Relaxed structures from a DFT study of an adlayer of (CH3)3CN on Si-terminated TaSi2(10-12)

They can include metastable forms and reference structures, such as a clean host or a free molecule. Learned potentials proposed many of the starting structures, and made any amorphous part.

A slab (C16H36N4Si60Ta27), relaxed in rev-vdW-DF2 with the first 45 atoms held:
143
Lattice="14.3049 0 0 -4.6427 10.6756 0 0 0 27.5" pbc="T T F"
Si 10.787 1.638 6
Si 6.519 2.264 6.038
Si -0.298 5.197 6
Si 9.74 5.822 6.038
Si 2.923 8.755 6
Si -1.344 9.381 6.038
Si 13.721 0.529 6.488
Si 2.636 4.087 6.488
Si 5.857 7.646 6.488
Ta 8.317 0.564 6.88
Si 4.068 1.101 6.86
Ta 11.538 4.123 6.88
Si 7.289 4.66 6.86
Ta 0.454 7.681 6.88
Si 10.509 8.218 6.86
Ta 0.257 3.004 7.31
Ta 3.478 6.563 7.31
Ta 6.698 10.121 7.31
Ta 1.67 0.107 7.74
Ta 4.891 3.665 7.74
Ta 8.112 7.224 7.74
Si 9.069 3.049 7.759
Si -2.015 6.607 7.759
Si 1.205 10.166 7.759
Si 12.182 1.921 8.132
Si 1.098 5.48 8.132
Si 4.319 9.038 8.132
Si 6.761 2.045 8.581
Si 2.493 2.671 8.62
Si 9.981 5.604 8.581
Si 5.714 6.229 8.62
Si -1.103 9.162 8.581
Si 8.935 9.788 8.62
Si 9.695 0.936 9.069
Si -1.389 4.494 9.069
Si 1.831 8.053 9.069
Si 0.042 1.508 9.442
Si 3.263 5.067 9.442
Si 6.483 8.625 9.442
Ta 4.291 0.971 9.461
Ta 7.512 4.53 9.461
Ta 10.733 8.088 9.461
Ta 10.536 3.411 9.891
Ta -0.548 6.97 9.891
Ta 2.672 10.528 9.891
Ta 11.961 0.518 10.323
Si 5.053 3.44 10.347
Ta 0.856 4.073 10.322
Si 8.259 6.992 10.299
Ta 4.089 7.638 10.299
Si -2.827 10.553 10.299
Si 8.165 2.328 10.719
Si 11.386 5.876 10.713
Si 0.32 9.436 10.686
Si 2.748 2.442 11.113
Si 12.779 3.119 11.214
Si 5.954 6.015 11.224
Si 1.714 6.624 11.179
Si 4.911 10.239 11.218
Si 9.158 9.542 11.258
Si -2.192 8.437 11.648
Si 5.68 1.359 11.702
Si 8.893 4.901 11.685
Ta 0.286 1.381 12.022
Ta 6.731 8.504 12.011
Ta 3.527 4.918 12.085
Si -0.689 5.519 12.118
Si 10.403 1.951 12.17
Si 2.497 9.051 12.166
Ta 3.348 0.214 12.345
Ta 9.761 7.304 12.408
Ta 6.49 3.814 12.485
Ta 0.046 8.024 12.824
Si 12.172 0.156 12.935
Si 4.211 7.325 12.899
Ta 7.947 0.881 12.994
Si 1.268 3.702 12.968
Ta 11.2 4.487 12.988
Si 7.417 6.235 13.216
Si -3.58 9.809 13.189
Si 3.575 2.541 13.365
Si 12.686 2.374 13.516
Si 4.873 9.488 13.526
Si 8.801 3.41 13.621
Si 1.539 6.088 13.582
Si 0.959 10.432 13.612
Si -2.329 7.099 13.729
N 4.705 3.872 13.815
N 10.556 8.37 14.26
N 12.23 3.611 14.605
N 4.243 10.644 14.624
H 5.951 5.935 15.233
C 4.677 4.161 15.334
H 8.065 8.771 15.289
H 4.198 6.286 15.36
H 8.987 10.29 15.44
H 2.505 4.458 15.517
H 6.721 3.478 15.637
H 5.494 2.19 15.709
C 5 5.609 15.685
H 9.198 6.534 15.75
C 10.173 8.482 15.713
H 3.038 2.774 15.835
H -0.004 4.971 15.819
C 8.873 9.27 15.842
H 0.055 2.504 15.925
C 5.705 3.236 15.981
C 3.306 3.84 15.95
H -1.507 5.888 15.98
H -2.849 10.22 16.028
C 12.542 3.712 16.051
H 3.784 8.371 16.087
H 2.322 9.392 16.056
C 4.192 10.519 16.096
H 6.042 9.381 16.228
H 10.912 0.47 16.281
H 12.88 1.569 16.3
H 8.728 2.005 16.343
C -0.975 4.995 16.337
H 10.895 6.511 16.289
C 9.965 7.093 16.31
H 7.158 1.168 16.399
H -2.05 8.663 16.354
C -3 9.212 16.45
C -0.897 2.518 16.482
H 10.528 4.446 16.467
C 3.336 9.299 16.475
C 5.621 10.322 16.615
C 8.211 1.1 16.696
H 10.74 2.705 16.721
C 11.225 3.684 16.838
H 5.099 5.699 16.779
H 8.584 9.351 16.902
H 3.342 4.051 17.03
H 5.672 3.328 17.078
H -0.797 5.103 17.418
H 9.645 7.181 17.36
H -3.242 9.316 17.519
H -0.665 2.575 17.557
H 3.257 9.212 17.571
H 5.638 10.28 17.715
H 8.263 1.069 17.796
H 11.408 3.857 17.911

A slab (C16H36N4Si60Ta27), relaxed in rev-vdW-DF2 with the first 45 atoms held:
143
Lattice="14.3049 0 0 -4.6427 10.6756 0 0 0 27.5" pbc="T T F"
Si 10.787 1.638 6
Si 6.519 2.264 6.038
Si -0.298 5.197 6
Si 9.74 5.822 6.038
Si 2.923 8.755 6
Si -1.344 9.381 6.038
Si 13.721 0.529 6.488
Si 2.636 4.087 6.488
Si 5.857 7.646 6.488
Ta 8.317 0.564 6.88
Si 4.068 1.101 6.86
Ta 11.538 4.123 6.88
Si 7.289 4.66 6.86
Ta 0.454 7.681 6.88
Si 10.509 8.218 6.86
Ta 0.257 3.004 7.31
Ta 3.478 6.563 7.31
Ta 6.698 10.121 7.31
Ta 1.67 0.107 7.74
Ta 4.891 3.665 7.74
Ta 8.112 7.224 7.74
Si 9.069 3.049 7.759
Si -2.015 6.607 7.759
Si 1.205 10.166 7.759
Si 12.182 1.921 8.132
Si 1.098 5.48 8.132
Si 4.319 9.038 8.132
Si 6.761 2.045 8.581
Si 2.493 2.671 8.62
Si 9.981 5.604 8.581
Si 5.714 6.229 8.62
Si -1.103 9.162 8.581
Si 8.935 9.788 8.62
Si 9.695 0.936 9.069
Si -1.389 4.494 9.069
Si 1.831 8.053 9.069
Si 0.042 1.508 9.442
Si 3.263 5.067 9.442
Si 6.483 8.625 9.442
Ta 4.291 0.971 9.461
Ta 7.512 4.53 9.461
Ta 10.733 8.088 9.461
Ta 10.536 3.411 9.891
Ta -0.548 6.97 9.891
Ta 2.672 10.528 9.891
Ta 11.959 0.531 10.333
Si 5.035 3.444 10.306
Ta 0.866 4.069 10.306
Si 8.279 7.002 10.317
Ta 4.081 7.627 10.337
Si -2.838 10.575 10.307
Si 8.159 2.314 10.694
Si 11.385 5.88 10.711
Si 0.321 9.435 10.673
Si 2.684 2.454 11.226
Si 12.772 3.055 11.179
Si 5.898 5.997 11.213
Si 1.707 6.627 11.176
Si 4.909 10.199 11.18
Si 9.157 9.572 11.279
Si -2.202 8.467 11.639
Si 5.651 1.352 11.694
Si 8.87 4.899 11.669
Ta 3.49 4.939 12.049
Ta 6.719 8.522 12.015
Ta 0.284 1.376 12.057
Si -0.745 5.49 12.092
Si 10.329 1.992 12.204
Si 2.468 9.107 12.174
Ta 3.315 0.229 12.38
Ta 6.546 3.788 12.359
Ta 9.766 7.332 12.467
Ta 0.068 8.043 12.8
Si 11.954 0.315 12.946
Ta 11.087 4.511 12.869
Si 4.361 7.655 12.947
Ta 7.842 0.953 12.984
Si 1.062 3.937 12.971
Si 7.365 6.229 13.137
Si 4.073 2.646 13.222
Si -3.575 9.745 13.189
Si -1.262 3.002 13.6
Si 8.804 3.361 13.633
Si 1.709 6.275 13.6
Si -2.057 6.985 13.607
Si 5.098 9.982 13.636
Si 0.879 10.377 13.679
N 13.152 1.187 13.987
N 3.538 6.375 13.951
N 10.806 6.239 14.26
N 6.673 0.563 14.648
H 9.065 9.413 15.123
H 5.703 5.154 15.225
H 5.892 6.921 15.401
H 1.178 0.722 15.464
C 13.296 0.857 15.481
H 3.344 4.094 15.489
C 3.824 6.228 15.457
H 8.572 5.391 15.614
H 8.557 7.178 15.639
H 7.377 9.759 15.562
C 5.311 6.045 15.733
H 11.223 1.465 15.819
H 0.552 2.358 15.772
H 6.706 3.041 15.75
C 10.549 6.292 15.762
H 3.838 8.392 15.752
C 8.424 10.045 15.752
H 5.055 2.383 15.904
H -3.459 8.461 15.858
C 0.378 1.286 15.967
H 10.725 4.143 16.017
C 3.069 5.018 16.02
H 1.976 5.148 15.951
C 9.048 6.283 16.05
H 2.245 7.634 15.999
C 6.632 0.89 16.095
H 8.707 1.544 16.173
H 12.424 2.715 16.245
H -2.037 5.028 16.187
C 3.327 7.502 16.152
C 12.221 1.636 16.253
C 6.084 2.311 16.29
H -2.026 7.512 16.317
C 11.188 5.061 16.407
C -3.126 7.55 16.375
H 0.044 10.64 16.434
H 3.841 10.495 16.549
C 8.049 0.821 16.68
H 1.427 9.543 16.695
H 5.47 5.926 16.817
H 8.648 9.833 16.809
C 1.073 10.575 16.826
H 0.455 1.119 17.052
H 3.323 4.899 17.084
H 8.88 6.264 17.139
H 3.525 7.445 17.234
H 12.205 1.3 17.302
H 6.078 2.578 17.36
H 10.897 7.629 17.436
H 11.054 5.091 17.5
H 8.029 1.061 17.755
H 5.686 0.124 17.903

A slab (C20H45N5Si60Ta27), relaxed in rev-vdW-DF2 with the first 45 atoms held:
157
Lattice="14.3049 0 0 -4.6427 10.6756 0 0 0 27.5" pbc="T T F"
Si 10.787 1.638 6
Si 6.519 2.264 6.038
Si -0.298 5.197 6
Si 9.74 5.822 6.038
Si 2.923 8.755 6
Si -1.344 9.381 6.038
Si 13.721 0.529 6.488
Si 2.636 4.087 6.488
Si 5.857 7.646 6.488
Ta 8.317 0.564 6.88
Si 4.068 1.101 6.86
Ta 11.538 4.123 6.88
Si 7.289 4.66 6.86
Ta 0.454 7.681 6.88
Si 10.509 8.218 6.86
Ta 0.257 3.004 7.31
Ta 3.478 6.563 7.31
Ta 6.698 10.121 7.31
Ta 1.67 0.107 7.74
Ta 4.891 3.665 7.74
Ta 8.112 7.224 7.74
Si 9.069 3.049 7.759
Si -2.015 6.607 7.759
Si 1.205 10.166 7.759
Si 12.182 1.921 8.132
Si 1.098 5.48 8.132
Si 4.319 9.038 8.132
Si 6.761 2.045 8.581
Si 2.493 2.671 8.62
Si 9.981 5.604 8.581
Si 5.714 6.229 8.62
Si -1.103 9.162 8.581
Si 8.935 9.788 8.62
Si 9.695 0.936 9.069
Si -1.389 4.494 9.069
Si 1.831 8.053 9.069
Si 0.042 1.508 9.442
Si 3.263 5.067 9.442
Si 6.483 8.625 9.442
Ta 4.291 0.971 9.461
Ta 7.512 4.53 9.461
Ta 10.733 8.088 9.461
Ta 10.536 3.411 9.891
Ta -0.548 6.97 9.891
Ta 2.672 10.528 9.891
Ta 11.967 0.522 10.325
Si 5.041 3.454 10.337
Ta 0.863 4.071 10.323
Si 8.257 6.984 10.281
Ta 4.086 7.643 10.296
Si -2.804 10.552 10.325
Si 8.175 2.337 10.7
Si 11.394 5.872 10.706
Si 0.308 9.431 10.711
Si 2.759 2.425 11.137
Si 12.795 3.124 11.217
Si 5.934 6 11.17
Si 1.702 6.617 11.177
Si 9.161 9.538 11.212
Si 4.93 10.254 11.212
Si 5.659 1.391 11.676
Si 8.909 4.89 11.663
Si -2.225 8.431 11.691
Ta 0.299 1.377 12.028
Ta 6.724 8.501 11.994
Ta 3.527 4.929 12.088
Si -0.69 5.538 12.146
Si 2.55 9.006 12.138
Si 10.442 1.968 12.171
Ta 9.741 7.291 12.363
Ta 3.351 0.197 12.472
Ta 6.504 3.813 12.467
Si 12.278 0.108 12.942
Si 4.257 7.327 12.888
Ta 0.002 8.05 12.885
Ta 8.017 0.94 12.962
Si 1.26 3.719 12.968
Ta 11.21 4.492 12.994
Si 7.373 6.231 13.122
Si -3.719 9.766 13.241
Si 3.601 2.595 13.399
Si 12.655 2.355 13.514
Si 4.876 9.498 13.514
Si 1.177 10.478 13.476
Si 8.837 3.409 13.603
Si 1.576 6.139 13.581
N 4.74 3.946 13.82
Si -2.426 7.059 13.754
N 10.371 8.317 14.317
N -0.229 9.824 14.257
N 8.989 0.031 14.604
N 12.255 3.607 14.612
H 5.634 6.313 15.019
H 7.672 7.837 15.179
C 4.771 4.328 15.32
H 3.868 6.327 15.372
H 8.684 6.382 15.437
H 8.582 10.07 15.435
H 6.229 2.716 15.557
H 2.599 4.228 15.592
H 0.064 5.061 15.636
C 4.825 5.831 15.592
H -2.49 9.661 15.559
H 2.634 0.685 15.656
H 6.913 4.333 15.719
C 9.746 8.271 15.72
H 11.219 0.854 15.799
H 4.95 1.299 15.834
H 0.193 2.601 15.839
C 8.483 7.408 15.785
C -0.387 9.937 15.759
H -1.465 5.924 15.871
H 3.44 2.711 16.031
C 6.031 3.718 15.95
C 3.515 3.808 16.041
C 12.663 3.766 16.031
H -0.654 7.791 16.008
H 6.497 9.759 15.96
H 6.222 0.098 16.14
C 9.214 0.071 16.063
H 9.045 2.233 16.147
C 9.322 9.681 16.149
C -1.813 10.353 16.055
C -0.87 5.071 16.219
H 1.017 8.331 16.182
H -4.16 10.4 16.203
C 10.719 0.03 16.328
C 5.17 0.34 16.316
H 13.08 1.641 16.346
C -0.028 8.598 16.404
H 4.469 8.591 16.356
C -0.722 2.612 16.454
H 10.662 4.483 16.517
H 10.868 6.572 16.467
H 2.888 9.391 16.456
H 7.543 1.392 16.554
C 8.631 1.352 16.658
H 5.046 5.98 16.662
C 10.719 7.63 16.722
C 3.95 9.496 16.711
H 8.139 7.353 16.831
H -2.609 8.116 16.764
H 10.945 2.784 16.939
C 11.406 3.777 16.914
H 5.923 3.661 17.046
H 3.543 4.127 17.095
H 8.845 9.639 17.142
H -2.015 10.35 17.138
H -0.623 5.224 17.282
H 10.936 0.108 17.406
H 5.016 0.455 17.402
H -0.426 2.725 17.51
H -0.152 8.649 17.498
H 8.876 1.422 17.73
H 10.277 7.666 17.73
H 4.044 9.54 17.808
H 11.66 4.069 17.945

A slab (C20H45N5Si60Ta27), relaxed in rev-vdW-DF2 with the first 45 atoms held:
157
Lattice="14.3049 0 0 -4.6427 10.6756 0 0 0 27.5" pbc="T T F"
Si 10.787 1.638 6
Si 6.519 2.264 6.038
Si -0.298 5.197 6
Si 9.74 5.822 6.038
Si 2.923 8.755 6
Si -1.344 9.381 6.038
Si 13.721 0.529 6.488
Si 2.636 4.087 6.488
Si 5.857 7.646 6.488
Ta 8.317 0.564 6.88
Si 4.068 1.101 6.86
Ta 11.538 4.123 6.88
Si 7.289 4.66 6.86
Ta 0.454 7.681 6.88
Si 10.509 8.218 6.86
Ta 0.257 3.004 7.31
Ta 3.478 6.563 7.31
Ta 6.698 10.121 7.31
Ta 1.67 0.107 7.74
Ta 4.891 3.665 7.74
Ta 8.112 7.224 7.74
Si 9.069 3.049 7.759
Si -2.015 6.607 7.759
Si 1.205 10.166 7.759
Si 12.182 1.921 8.132
Si 1.098 5.48 8.132
Si 4.319 9.038 8.132
Si 6.761 2.045 8.581
Si 2.493 2.671 8.62
Si 9.981 5.604 8.581
Si 5.714 6.229 8.62
Si -1.103 9.162 8.581
Si 8.935 9.788 8.62
Si 9.695 0.936 9.069
Si -1.389 4.494 9.069
Si 1.831 8.053 9.069
Si 0.042 1.508 9.442
Si 3.263 5.067 9.442
Si 6.483 8.625 9.442
Ta 4.291 0.971 9.461
Ta 7.512 4.53 9.461
Ta 10.733 8.088 9.461
Ta 10.536 3.411 9.891
Ta -0.548 6.97 9.891
Ta 2.672 10.528 9.891
Ta 11.935 0.514 10.341
Si 5.045 3.443 10.285
Ta 0.857 4.072 10.335
Si 8.253 7.019 10.309
Ta 4.089 7.65 10.316
Si -2.827 10.564 10.315
Si 8.158 2.313 10.7
Si 11.405 5.858 10.674
Si 0.31 9.422 10.72
Si 2.722 2.468 11.211
Si 12.794 3.076 11.185
Si 1.698 6.65 11.164
Si 9.152 9.594 11.238
Si 4.917 10.185 11.156
Si 5.936 6.038 11.285
Si 8.874 4.899 11.644
Si 5.685 1.359 11.679
Si -2.155 8.459 11.665
Ta 3.531 4.971 11.993
Ta 0.313 1.417 12.058
Si 10.314 1.941 12.138
Si -0.746 5.528 12.142
Ta 6.717 8.522 12.057
Si 2.451 9.069 12.168
Ta 9.801 7.353 12.331
Ta 3.345 0.249 12.362
Ta 6.535 3.796 12.373
Ta 11.106 4.442 12.804
Si 12.275 0.574 12.933
Si 1.235 4.192 12.928
Si 4.319 7.564 12.949
Ta 7.856 0.983 13.009
Ta -0.013 8.003 13.016
Si 4.129 2.673 13.19
Si 7.547 6.236 13.21
Si -3.644 9.782 13.165
Si 12.949 2.908 13.623
Si 2.042 6.546 13.582
Si -2.337 6.739 13.615
Si 5 9.922 13.58
Si 8.773 3.504 13.737
Si 0.899 10.395 13.685
N 0.443 3.023 14.031
N 6.811 10.005 13.966
N 7.376 4.774 14.269
N 6.722 0.503 14.703
N -1.236 7.521 14.681
H 8.384 8.117 15.231
H 9.273 9.629 15.229
H 2.923 3.548 15.262
H 2.121 1.233 15.416
H 5.369 6.21 15.372
C 0.83 2.963 15.532
C 7.132 9.894 15.469
H 0.413 0.816 15.598
H 12.813 1.113 15.642
H 6.347 2.694 15.553
H 5.019 3.864 15.579
H 3.534 9.124 15.579
C 6.963 4.781 15.719
H 1.849 4.905 15.714
H 5.558 8.375 15.703
C 8.42 9.115 15.691
H 11.047 1.248 15.811
H 1.84 8.731 15.774
H -1.423 9.858 15.814
C 1.184 1.529 15.909
C 2.048 3.832 15.862
H 6.92 6.924 15.916
C 11.923 0.624 16.047
C 6.006 3.633 16.004
H -0.56 4.548 16.038
C 6.239 6.076 16.037
H 10.719 6.934 16.012
H -3.068 9.237 15.96
C 6.931 0.148 16.135
H 8.886 1.112 16.056
C -1.543 7.705 16.125
C 5.979 9.238 16.229
C 2.654 9.334 16.195
H -1.251 2.937 16.305
C -0.327 3.526 16.37
H 8.795 3.788 16.424
H 8.893 5.558 16.358
H -2.379 5.69 16.423
C -2.047 9.135 16.353
H 5.182 9.963 16.409
C 8.226 4.714 16.593
C -2.658 6.744 16.576
H 0.211 10.364 16.568
H 0.141 6.453 16.71
C 8.048 0.995 16.758
H 0.464 8.192 16.83
H 8.615 9.012 16.771
C 5.641 0.35 16.942
H 5.274 1.381 16.88
H 2.301 3.68 16.923
H 1.316 1.448 17
H 7.691 1.996 17.021
C -0.299 7.424 16.975
H 12.036 0.571 17.142
H 5.887 3.501 17.091
H 5.881 6.073 17.079
H 6.337 8.892 17.212
H 2.851 9.003 17.229
H -0.027 3.565 17.429
H -2.058 9.393 17.426
H -2.876 6.896 17.645
H 8.413 0.521 17.683
H 7.956 4.765 17.66
H 5.815 0.102 18.001
H -0.565 7.41 18.043

A slab (C20H45N5Si60Ta27), relaxed in rev-vdW-DF2 with the first 45 atoms held:
157
Lattice="14.3049 0 0 -4.6427 10.6756 0 0 0 27.5" pbc="T T F"
Si 10.787 1.638 6
Si 6.519 2.264 6.038
Si -0.298 5.197 6
Si 9.74 5.822 6.038
Si 2.923 8.755 6
Si -1.344 9.381 6.038
Si 13.721 0.529 6.488
Si 2.636 4.087 6.488
Si 5.857 7.646 6.488
Ta 8.317 0.564 6.88
Si 4.068 1.101 6.86
Ta 11.538 4.123 6.88
Si 7.289 4.66 6.86
Ta 0.454 7.681 6.88
Si 10.509 8.218 6.86
Ta 0.257 3.004 7.31
Ta 3.478 6.563 7.31
Ta 6.698 10.121 7.31
Ta 1.67 0.107 7.74
Ta 4.891 3.665 7.74
Ta 8.112 7.224 7.74
Si 9.069 3.049 7.759
Si -2.015 6.607 7.759
Si 1.205 10.166 7.759
Si 12.182 1.921 8.132
Si 1.098 5.48 8.132
Si 4.319 9.038 8.132
Si 6.761 2.045 8.581
Si 2.493 2.671 8.62
Si 9.981 5.604 8.581
Si 5.714 6.229 8.62
Si -1.103 9.162 8.581
Si 8.935 9.788 8.62
Si 9.695 0.936 9.069
Si -1.389 4.494 9.069
Si 1.831 8.053 9.069
Si 0.042 1.508 9.442
Si 3.263 5.067 9.442
Si 6.483 8.625 9.442
Ta 4.291 0.971 9.461
Ta 7.512 4.53 9.461
Ta 10.733 8.088 9.461
Ta 10.536 3.411 9.891
Ta -0.548 6.97 9.891
Ta 2.672 10.528 9.891
Ta 11.954 0.518 10.311
Si 5.037 3.444 10.325
Ta 0.856 4.081 10.283
Si 8.264 6.991 10.324
Ta 4.087 7.639 10.301
Si -2.825 10.538 10.285
Si 8.169 2.318 10.702
Si 11.402 5.858 10.718
Si 0.303 9.434 10.682
Si 1.717 6.592 11.127
Si 2.677 2.445 11.196
Si 12.781 3.116 11.194
Si 5.922 6 11.194
Si 9.163 9.556 11.18
Si 4.933 10.199 11.206
Si 5.716 1.334 11.628
Si 8.901 4.875 11.685
Si -2.189 8.405 11.666
Ta 0.291 1.389 12.004
Ta 3.514 4.906 12.095
Ta 6.772 8.474 12.108
Si 10.416 1.927 12.154
Si -0.693 5.527 12.193
Si 2.506 9.007 12.156
Ta 3.324 0.183 12.327
Ta 9.718 7.358 12.441
Ta 6.475 3.766 12.482
Si 12.187 0.165 12.913
Si 1.137 3.794 12.881
Si 4.266 7.305 12.902
Ta 0.004 8.045 12.946
Ta 7.938 0.849 12.964
Ta 11.183 4.435 12.979
Si 4.129 2.434 13.135
Si -3.687 9.817 13.128
Si 7.346 6.07 13.188
Si 12.683 2.345 13.489
Si 1.725 6.236 13.526
Si 4.845 9.495 13.55
Si 8.805 3.309 13.59
Si 0.952 10.487 13.562
Si -2.345 6.898 13.723
N 4.619 3.924 13.886
N 8.069 7.506 13.893
N 12.213 3.513 14.621
N 4.176 10.641 14.634
N -1.204 7.819 14.653
H 4.425 6.258 15.269
H 8.25 9.88 15.296
H 2.521 3.063 15.402
C 4.467 4.073 15.406
C 8.12 7.705 15.394
H -0.928 10.457 15.414
H 0.434 4.252 15.547
H -0.719 5.603 15.544
H 6.098 8.44 15.475
H 9.82 9.061 15.47
H 9.908 6.484 15.572
H 6.212 2.851 15.705
H 2.856 5.529 15.659
H 6.247 6.689 15.745
H -2.606 9.98 15.735
H 3.891 2.002 15.849
H 6.556 4.587 15.751
C 3.942 5.446 15.824
H 8.408 5.583 15.821
C 8.766 9.033 15.774
H -0.166 2.001 15.875
C 3.483 3.02 15.94
H 0.957 8.804 15.864
H 10.522 1.397 15.994
C 12.71 3.647 16.008
C 5.829 3.819 16.043
C 8.905 6.547 16.013
C 6.709 7.662 15.95
C -1.15 8.367 16.039
C 8.833 0.073 16.108
C -0.45 4.669 16.054
C -1.566 9.847 16.07
H 6.84 0.922 16.218
H 8.153 2.135 16.156
H 6.338 10.38 16.283
H 4.378 8.578 16.413
C 10.245 0.479 16.532
H 12.541 1.51 16.503
C 13.289 2.311 16.508
H 11.092 5.004 16.521
C 0.291 8.258 16.548
H 2.722 9.199 16.49
C 7.859 1.156 16.563
H 0.63 7.213 16.583
H -3.127 7.715 16.671
C 3.763 9.421 16.749
H 10.754 3.307 16.902
C 11.539 4.077 16.899
H 4.127 5.598 16.9
H 8.719 9.17 16.866
H 3.28 3.21 17.007
C -2.084 7.623 16.997
H 6.704 7.826 17.039
H 5.747 3.805 17.142
H -0.17 4.894 17.097
H -1.829 6.564 17.079
H 8.997 6.679 17.103
H -1.481 10.238 17.097
H -0.64 2.425 17.538
H 10.294 0.67 17.617
H 0.382 8.699 17.554
H 7.852 1.223 17.662
H 3.84 9.487 17.846
H 11.872 4.242 17.936
H -2.01 8.069 18.002

A slab (C20H45N5Si60Ta27), relaxed in rev-vdW-DF2 with the first 45 atoms held:
157
Lattice="14.3049 0 0 -4.6427 10.6756 0 0 0 27.5" pbc="T T F"
Si 10.787 1.638 6
Si 6.519 2.264 6.038
Si -0.298 5.197 6
Si 9.74 5.822 6.038
Si 2.923 8.755 6
Si -1.344 9.381 6.038
Si 13.721 0.529 6.488
Si 2.636 4.087 6.488
Si 5.857 7.646 6.488
Ta 8.317 0.564 6.88
Si 4.068 1.101 6.86
Ta 11.538 4.123 6.88
Si 7.289 4.66 6.86
Ta 0.454 7.681 6.88
Si 10.509 8.218 6.86
Ta 0.257 3.004 7.31
Ta 3.478 6.563 7.31
Ta 6.698 10.121 7.31
Ta 1.67 0.107 7.74
Ta 4.891 3.665 7.74
Ta 8.112 7.224 7.74
Si 9.069 3.049 7.759
Si -2.015 6.607 7.759
Si 1.205 10.166 7.759
Si 12.182 1.921 8.132
Si 1.098 5.48 8.132
Si 4.319 9.038 8.132
Si 6.761 2.045 8.581
Si 2.493 2.671 8.62
Si 9.981 5.604 8.581
Si 5.714 6.229 8.62
Si -1.103 9.162 8.581
Si 8.935 9.788 8.62
Si 9.695 0.936 9.069
Si -1.389 4.494 9.069
Si 1.831 8.053 9.069
Si 0.042 1.508 9.442
Si 3.263 5.067 9.442
Si 6.483 8.625 9.442
Ta 4.291 0.971 9.461
Ta 7.512 4.53 9.461
Ta 10.733 8.088 9.461
Ta 10.536 3.411 9.891
Ta -0.548 6.97 9.891
Ta 2.672 10.528 9.891
Ta 11.952 0.533 10.309
Si 5.038 3.448 10.318
Ta 0.85 4.076 10.34
Si 8.265 6.998 10.287
Ta 4.078 7.627 10.338
Si -2.83 10.575 10.306
Si 8.176 2.305 10.719
Si 11.378 5.871 10.707
Si 0.321 9.414 10.676
Si 2.707 2.478 11.237
Si 12.777 3.073 11.162
Si 5.953 6.027 11.222
Si 1.706 6.637 11.192
Si 4.918 10.205 11.159
Si 9.154 9.592 11.274
Si 5.72 1.333 11.653
Si 8.912 4.915 11.685
Si -2.213 8.457 11.654
Ta 0.276 1.407 12.049
Ta 6.75 8.527 11.988
Ta 3.535 4.978 12.054
Si 2.473 9.084 12.143
Si 10.312 1.952 12.16
Si -0.778 5.508 12.153
Ta 3.361 0.237 12.326
Ta 6.577 3.804 12.365
Ta 9.755 7.35 12.378
Ta 0.019 8.004 12.812
Si 12.172 0.463 12.931
Si 1.189 4.14 12.932
Si 4.456 7.741 12.93
Ta 7.851 0.885 13.018
Ta 11.081 4.536 13.031
Si 4.25 2.67 13.14
Si 7.375 6.226 13.209
Si -3.558 9.818 13.195
Si 12.871 2.795 13.592
Si 1.863 6.461 13.634
Si 5.261 10.095 13.571
Si 0.884 10.301 13.615
Si 8.777 3.273 13.695
Si -2.325 7.092 13.781
N 0.389 2.863 13.942
N 3.663 6.579 14.039
N 10.527 8.368 14.252
N 6.629 0.405 14.684
N 9.987 3.999 14.731
H 2.205 1.14 15.104
H 2.892 2.757 15.145
H 7.902 8.327 15.238
H 8.53 9.968 15.159
H 6.167 6.999 15.305
C 0.742 2.715 15.431
H 5.221 4.717 15.398
H 11.33 1.798 15.511
C 4.045 6.527 15.541
H -0.327 0.84 15.601
C 2.126 2.117 15.601
H 9.322 6.384 15.603
H 9.606 1.505 15.662
H 3.497 4.428 15.711
H 1.496 4.729 15.708
H 5.149 8.427 15.668
C 10.021 8.435 15.665
C 8.61 9.021 15.709
H 6.445 2.733 15.847
H 4.794 2.118 15.949
H -0.261 4.606 15.876
C 4.339 5.088 15.939
C 5.291 7.353 15.866
H 2.674 8.141 16.018
H -0.374 10.468 15.992
C 6.31 0.578 16.129
C -0.254 1.797 16.126
C 10.449 2.035 16.122
C 10.195 3.549 16.144
C 0.687 4.095 16.087
H 12.098 4.614 16.059
H -3.184 10.271 16.123
H 13.056 2.249 16.189
H 10.963 6.596 16.247
C 9.957 7.031 16.226
H 1.968 6.538 16.308
C 5.805 2.006 16.363
C 2.897 7.123 16.367
H 0.838 9.236 16.419
H 8.07 3.307 16.544
H -2.297 8.772 16.471
C -3.29 9.248 16.502
C 0.55 10.288 16.565
H 2.36 2.002 16.672
H 3.403 10.047 16.672
C 11.401 4.234 16.818
H 8.299 9.194 16.752
H 8.27 1.111 16.93
H 5.51 7.237 16.939
C 7.547 0.297 16.992
C 8.934 3.824 16.974
H 8.705 4.896 17.013
H 4.538 5.031 17.022
H 10.607 1.64 17.139
H 0.086 1.598 17.155
H 0.81 4.004 17.178
H 9.563 7.051 17.255
H 5.773 2.25 17.438
H 3.194 7.175 17.426
H 11.94 3.521 17.459
H 11.096 5.068 17.458
H -3.621 9.302 17.551
H 0.319 10.441 17.631
H 7.252 0.189 18.048
H 9.072 3.459 18.005
